Relaxed crystal structures

Os3Be (P63/mmc), relaxed in r2SCAN:
{"group": "P6_3/mmc", "cell": {"a": 5.353, "c": 4.189}, "sites": [["Be", "2c", "1/3", "2/3", 0.25], ["Os", "6h", 0.8265, 0.653, 0.25]]}

Os2Be (I4/mmm), relaxed in r2SCAN:
{"group": "I4/mmm", "cell": {"a": 2.791, "c": 9.184}, "sites": [["Be", "2a", 0, 0, 0], ["Os", "4e", 0, 0, 0.3441]]}

Ru2Be (I4/mmm), relaxed in r2SCAN:
{"group": "I4/mmm", "cell": {"a": 2.78, "c": 8.995}, "sites": [["Be", "2a", 0, 0, 0], ["Ru", "4e", 0, 0, 0.3441]]}

Ru2OsBe (P4/mmm), relaxed in r2SCAN:
{"group": "P4/mmm", "cell": {"a": 2.761, "c": 6.395}, "sites": [["Be", "1a", 0, 0, 0], ["Ru", "2h", 0.5, 0.5, 0.2192], ["Os", "1b", 0, 0, 0.5]]}

Os2Be (I4/mmm), relaxed in PBEsol:
{"group": "I4/mmm", "cell": {"a": 2.78, "c": 9.166}, "sites": [["Be", "2a", 0, 0, 0], ["Os", "4e", 0, 0, 0.3444]]}

CrOs2Be (Fm-3m), relaxed in r2SCAN:
{"group": "Fm-3m", "cell": {"a": 5.774}, "sites": [["Be", "4a", 0, 0, 0], ["Cr", "4b", 0.5, 0.5, 0.5], ["Os", "8c", 0.25, 0.25, 0.25]]}

Os2Be (I4/mcm), relaxed in PBEsol:
{"group": "I4/mcm", "cell": {"a": 5.647, "c": 4.407}, "sites": [["Be", "4a", 0, 0, 0.25], ["Os", "8h", 0.1548, 0.6548, 0]]}

Ru3Be (Cmcm), relaxed in r2SCAN:
{"group": "Cmcm", "cell": {"a": 2.793, "b": 9.348, "c": 7.363}, "sites": [["Ru", "8f", 0, 0.13, 0.0501], ["Ru", "4c", 0, 0.4414, 0.25], ["Be", "4c", 0, 0.7452, 0.25]]}

Ru3Be (P4/nmm), relaxed in r2SCAN:
{"group": "P4/nmm", "origin": 2, "cell": {"a": 2.738, "c": 12.92}, "sites": [["Ru", "2c", 0.25, 0.25, 0.0664], ["Be", "2c", 0.25, 0.25, 0.8212], ["Ru", "2c", 0.25, 0.25, 0.2883], ["Ru", "2c", 0.25, 0.25, 0.5779]]}

Os4PtBe3 (P4/mmm), relaxed in r2SCAN:
{"group": "P4/mmm", "cell": {"a": 2.792, "c": 12.063}, "sites": [["Pt", "1a", 0, 0, 0], ["Be", "2h", 0.5, 0.5, 0.1171], ["Os", "2g", 0, 0, 0.2375], ["Os", "2h", 0.5, 0.5, 0.3814], ["Be", "1b", 0, 0, 0.5]]}
